Crystal record: Ru3GaGe2 (P6/mmm)

Ru3GaGe2 was built from Co3GaGe2 (P6/mmm; itself a constructed crystal) by replacing Co by Ru.

We optimised the atoms and lattice with plane-wave PBEsol in our DFT code, keeping the symmetry. We then ran the hybrid HSE06 (our DFT code) and r2SCAN (GPAW) on the result. For comparison we relaxed it with the machine-learned potential MACE-MPA-0.

Computing times, on virtual CPUs of a shared AMD EPYC server
Method | k-points | One run
PBEsol (our DFT code) | 9×9×10 | 26 s on 1 CPU
r2SCAN (GPAW) | 9×9×10 | not given
HSE06 (our DFT code) | 7×7×8 | 1.7 min on 6 CPUs
HSE03 (our DFT code) | 7×7×8 | 1.7 min on 6 CPUs
MACE-MPA-0 | n/a | under 1 s on 1 CPU
PBEsol+DMFT (w2dynamics) | 12×10×10 | not given
One run is the wall time to compute the 6-atom cell from scratch, at fixed geometry with those k-points, plus any analysis of its bands, orbitals and charges, which differs between methods. DMFT's k-points and times are for primitive cells, which can have fewer atoms, and one run covers its bands and all the iterations of its loop.

HSE06 tends to make a metal's bands too wide and its moments too large, so a GGA is often nearer to measurement. The density of states is a broadened average over interpolated bands, and can be 20% or more from the value at the Fermi level itself.

Formation energy (eV/atom): PBEsol gives −0.064, MACE-MPA-0 gives −0.072
Volume per atom (Å³): PBEsol gives 16.37, MACE-MPA-0 gives 16.86
Bulk modulus (GPa): PBEsol gives 185, MACE-MPA-0 gives 152
Density of states at E_F (states/eV per atom): PBEsol gives 1.22, HSE06 gives 0.59, r2SCAN gives 1.09
Shear modulus (GPa): PBEsol gives 50, MACE-MPA-0 gives 49
Debye temperature from elasticity (K): PBEsol gives 317, MACE-MPA-0 gives 313
Highest phonon at Γ (cm⁻¹): PBEsol gives 290, MACE-MPA-0 gives 258

It has no band gap in PBEsol, and the states at the Fermi level are mainly Ru d. It has none in HSE06 or HSE03 either. Dynamical mean-field theory (PBEsol+DMFT in w2dynamics; U = 4.7 eV and J = 0.62 eV on Ru d) describes the paramagnet at 600 K. Such results depend on U and J. The paramagnet is a Fermi liquid. It has a mass enhancement of 1.3 and no large unscreened d moment.

At 0 K, PBEsol finds it unstable, with imaginary vibration at the zone centre (down to 117i cm⁻¹).

The crystal is hexagonal (P6/mmm). Its primitive cell in extended XYZ format, in Å:
6
Lattice="5.3647 0 0 -2.6824 4.646 0 0 0 3.9416" pbc="T T T"
Ru 2.682 0 0
Ru 1.341 2.323 0
Ru -1.341 2.323 0
Ga 0 0 0
Ge 0 3.097 1.971
Ge 2.682 1.549 1.971